Relaxed surfaces of SiTi7Ca8O24 (P-1)

Miller indices refer to the conventional cell with roughly a = 9.3 Å, b = 5.4 Å, c = 9.3 Å, alpha = 90.0°, beta = 109.7°, gamma = 90.0°. A slab's termination, or an adsorbate's site, needn't be the most stable one. Unless it was free, the lattice is the bulk crystal's, which may come from another functional.

A (-113) slab (32 Ca, 96 O, 4 Si and 28 Ti atoms), relaxed in r2SCAN:
160
Lattice="10.7142 0 0 0.115 15.1724 0 0 0 25.6312" pbc="T T F"
O 6.41 3.674 7.744
O 9.855 7.457 7.8
O 6.357 11.298 7.796
O 1.096 11.421 7.833
O 9.875 15.054 7.797
O 1.414 3.904 7.938
O 4.49 7.447 7.883
O 4.451 15.129 7.855
O 2.9 9.473 8.49
Ca 5.231 1.947 8.606
O 8.312 9.501 8.619
O 2.777 2 8.748
O 8.381 1.961 8.734
Ca 0.126 2.079 8.704
O 7.76 5.756 8.7
Ca 5.394 9.434 8.749
Ca 10.747 9.557 8.727
Ca 5.39 13.229 8.739
O 7.799 13.341 8.732
Ti 7.819 3.776 8.79
Ca 5.388 5.596 8.759
Ca 0.354 5.742 8.78
Ti 8.404 7.536 8.764
Ti 7.823 11.358 8.763
Ca 0.273 13.337 8.82
Ti 8.458 15.157 8.805
Ti 2.914 0.095 8.907
Ti 3.076 7.607 8.924
Ti 2.529 11.307 8.866
O 2.779 13.279 8.965
Si 2.573 3.778 9.095
O 2.76 5.669 9.12
O 1.034 0.175 9.74
O 4.2 3.733 9.72
O 9.744 4.077 9.735
O 1.17 7.797 9.787
O 9.702 11.647 9.818
O 6.447 0.392 9.895
O 4.382 11.215 9.902
O 6.496 7.877 10.097
O 6.954 3.682 10.399
O 9.205 7.389 10.384
O 1.635 11.078 10.425
O 7.064 11.161 10.399
O 9.22 14.951 10.442
O 3.73 0.15 10.532
O 1.69 3.625 10.496
O 3.948 7.828 10.531
O 5.554 13.305 11.121
O 5.398 5.824 11.188
Ca 7.901 5.734 11.348
Ti 0.15 0.048 11.396
Ti 5.46 0.053 11.428
Ca 8.012 1.812 11.397
O 10.383 1.947 11.427
Ti 10.634 3.877 11.383
Ti 0.204 7.649 11.394
Ca 7.98 9.281 11.417
O 10.365 9.524 11.433
Ti 10.646 11.409 11.416
Ca 8 13.164 11.353
Ti 5.294 3.92 11.532
O 0.428 5.758 11.486
Si 5.473 7.644 11.504
Ti 5.393 11.383 11.478
O 0.479 13.296 11.455
Ca 2.794 5.887 11.585
Ca 2.859 13.4 11.586
Ca 2.83 2.02 11.669
Ca 2.921 9.621 11.679
O 5.307 1.972 11.816
O 5.414 9.43 11.842
O 1.616 0.283 12.515
O 3.761 4.039 12.537
O 9.168 4.166 12.517
O 6.857 7.417 12.586
O 1.638 7.928 12.562
O 3.914 11.608 12.598
O 7.11 15.001 12.573
O 9.234 11.709 12.68
O 4.318 7.359 12.952
O 9.638 7.459 13.034
O 6.695 11.65 13.045
O 1.106 3.612 13.116
O 6.442 4.066 13.058
O 1.2 11.14 13.069
O 4.384 14.901 13.114
O 9.791 15.029 13.094
O 8.129 1.923 13.815
O 8.138 9.637 13.789
Ca 10.607 1.875 13.962
Ca 10.693 5.668 14.045
Ca 10.631 9.446 13.952
Ca 10.758 13.181 14.046
Si 8.079 11.424 14.128
O 2.41 13.31 14.146
Ti 8.258 15.148 14.099
Ti 2.803 0.019 14.248
O 3.053 1.949 14.204
Ca 5.425 2.083 14.234
Ti 2.572 3.848 14.235
Ti 7.977 3.842 14.203
O 2.359 5.772 14.177
Ti 2.905 7.658 14.215
Ti 8.159 7.684 14.154
O 3.187 9.544 14.198
Ca 5.572 9.787 14.215
Ti 2.634 11.419 14.237
Ca 5.552 5.903 14.278
Ca 5.651 13.333 14.283
O 8.154 13.243 14.443
O 7.998 5.762 14.511
O 1.033 0.27 15.135
O 9.707 3.745 15.099
O 9.604 11.239 15.1
O 6.483 0.213 15.232
O 4.332 4.117 15.189
O 6.488 7.906 15.232
O 1.203 7.99 15.206
O 4.347 11.679 15.247
O 7.056 11.191 15.535
O 6.989 3.503 15.737
O 9.17 7.852 15.729
O 3.85 7.421 15.814
O 1.668 11.271 15.845
O 9.236 0.162 15.911
O 1.689 3.72 15.891
O 3.808 14.991 15.897
Si 0.149 0.117 16.536
O 10.792 13.398 16.512
Ti 10.523 3.8 16.724
O 0.059 5.789 16.666
Ti 10.475 11.461 16.707
Ti 5.618 0.119 16.841
Ti 5.094 3.911 16.827
Ca 2.565 5.731 16.811
Ti 0.309 7.76 16.765
Ca 2.597 1.816 16.928
O 5.056 1.934 16.897
O 10.66 1.895 16.883
O 5.753 5.726 16.899
Ca 8.162 5.838 16.893
Ti 5.729 7.71 16.868
Ca 2.805 9.511 16.905
Ca 8.158 9.634 16.882
Ti 5.148 11.532 16.867
Ca 2.484 13.325 16.851
O 5.792 13.312 16.932
Ca 8.164 13.472 16.872
Ca 8.205 1.948 17.025
O 5.24 9.567 17.013
O 10.652 9.595 17.141
O 9.062 11.621 17.749
O 1.423 15.164 17.693
O 9.101 3.938 17.777
O 3.677 4.013 17.835
O 1.741 7.647 17.798
O 7.195 7.77 17.836
O 3.697 11.611 17.832
O 7.027 0.221 17.887

A (101) slab (16 Ca, 48 O, 2 Si and 14 Ti atoms), relaxed in r2SCAN with the first 32 atoms held:
80
Lattice="5.3921 0 0 0.0091 15.1497 0 0 0 25.446" pbc="T T F"
O 2.606 9.479 10.943
O 2.611 1.878 10.995
Ti 2.695 3.792 11.349
Ca 5.199 5.725 11.277
Ti 2.702 7.594 11.296
Ca 0.194 9.457 11.35
Ti 2.7 11.367 11.349
Ca 5.206 13.277 11.348
Ca 0.192 1.858 11.421
Ti 2.698 15.139 11.402
O 2.78 5.706 11.703
O 2.793 13.254 11.755
O 4.274 3.503 12.447
O 4.228 7.885 12.481
O 4.286 11.088 12.454
O 4.265 0.252 12.602
O 1.542 7.879 12.844
O 1.438 0.254 12.923
O 1.589 3.504 12.919
O 1.573 11.103 12.916
O 0.09 5.676 13.607
O 0.071 13.371 13.685
Si 5.388 0.006 14.016
Ca 2.902 1.855 13.969
Ti 0.003 3.758 14.009
Ca 2.497 5.692 14.043
Ti 5.393 7.581 14.016
Ca 2.897 9.47 13.99
Ti 5.39 11.403 14.024
Ca 2.491 13.306 14.063
O 5.322 1.79 14.347
O 5.303 9.485 14.426
O 1.627 3.762 7.745
O 1.651 11.269 7.74
O 1.694 0.077 7.756
O 1.464 7.674 7.822
O 5.163 13.251 8.245
Ca 2.676 5.776 8.393
O 5.262 5.815 8.459
Ca 2.786 13.256 8.478
Ca 2.777 9.417 8.612
Ca 2.807 1.923 8.697
O 5.153 1.895 8.706
Ti 0.17 3.881 8.723
Ti 0.19 11.38 8.703
Ti 0.218 15.112 8.687
O 5.215 9.352 8.836
Si 0.177 7.554 8.85
O 3.663 4.021 9.713
O 3.887 7.418 9.668
O 3.721 11.557 9.74
O 3.745 14.919 9.836
O 0.972 3.963 10.348
O 1.02 7.381 10.298
O 1.007 11.603 10.31
O 1.034 14.921 10.307
O 3.878 14.937 15.037
O 3.708 3.983 15.052
O 3.714 7.349 15.068
O 3.704 11.597 15.059
O 1.067 14.949 15.429
O 1.024 3.969 15.605
O 1.054 7.356 15.586
O 1.046 11.57 15.61
Ca 0.176 1.878 16.627
Ti 2.979 15.121 16.639
O 2.501 1.88 16.672
Ti 2.927 3.82 16.691
Ti 2.929 7.532 16.704
Ca 0.158 9.491 16.694
O 2.501 9.471 16.701
Ti 2.921 11.427 16.693
Ca 0.13 13.306 16.802
Ca 0.125 5.672 16.914
O 2.479 5.673 17.141
O 2.478 13.303 17.086
O 4.42 0.083 17.603
O 4.409 3.705 17.615
O 4.417 7.638 17.626
O 4.404 11.337 17.617

A (010) slab (16 Ca, 48 O, 2 Si and 14 Ti atoms), relaxed in r2SCAN with the first 32 atoms held:
80
Lattice="9.2623 0 0 3.1225 8.7252 0 0 0 25.5284" pbc="T T F"
Ca 9.258 3.263 11.27
Ca 6.128 7.671 11.267
O 4.867 2.931 11.37
O 11.113 7.427 11.394
Si 9.258 0 11.461
O 1.264 1.298 11.528
Ti 3.068 2.155 11.456
Ti 6.189 4.362 11.461
Ti 9.309 6.57 11.466
O 7.51 5.794 11.552
Ca 6.25 1.054 11.655
Ca 3.119 5.462 11.652
O 3.758 0.731 12.578
O 7.32 3.282 12.626
O 9.955 5.105 12.571
O 4.134 7.71 12.584
O 8.425 0.751 12.902
O 2.675 3.233 13.031
O 5.269 5.149 13.002
O 8.888 7.607 13.052
Ca 1.533 1.026 13.948
Ca 7.746 5.428 13.958
O 5.986 1.392 14.074
O 2.865 5.781 14.064
Ti 4.625 0 14.157
Ti 7.764 2.146 14.153
O 9.508 2.944 14.249
Ti 10.818 4.362 14.157
Ti 4.609 6.579 14.161
O 6.387 7.333 14.24
Ca 4.627 3.296 14.356
Ca 10.84 7.698 14.366
O 8.653 0.739 7.831
O 2.614 3.027 7.83
O 5.575 5.115 7.829
O 8.772 7.386 7.834
O 2.898 5.772 8.446
O 6 1.381 8.506
O 9.263 3.297 8.631
Ca 7.794 5.387 8.611
O 6.141 7.687 8.609
Ca 1.575 1.012 8.657
Ti 1.738 4.226 8.738
Ti 4.727 6.338 8.736
Ti 7.833 1.944 8.786
Ti 7.913 8.595 8.752
Ca 4.707 3.199 8.933
Ca 10.899 7.579 8.958
O 3.518 1.244 9.848
O 6.977 3.613 9.892
O 9.74 5.635 9.866
O 3.859 8.027 10.017
O 8.218 1.137 10.419
O 2.316 3.662 10.388
O 5.044 5.541 10.358
O 8.515 8.043 10.387
O 3.47 1.259 15.176
O 7.041 3.638 15.246
O 9.624 5.577 15.22
O 3.818 8.065 15.203
O 2.286 3.732 15.829
O 5.007 5.635 15.788
O 8.453 8.09 15.812
O 8.212 1.13 15.851
Si 3.211 8.689 16.64
Ca 9.295 3.276 16.741
Ti 3.075 2.022 16.775
O 4.718 3.178 16.821
Ti 6.341 4.262 16.834
Ti 9.302 6.428 16.809
Ca 6.09 7.649 16.775
O 10.914 7.626 16.757
O 1.228 1.334 16.85
Ca 6.099 1.174 17.091
Ca 3.025 5.686 17.072
O 7.461 5.83 17.089
O 3.953 7.711 17.728
O 3.865 0.843 17.807
O 7.215 3.116 17.832
O 10.104 5.239 17.822
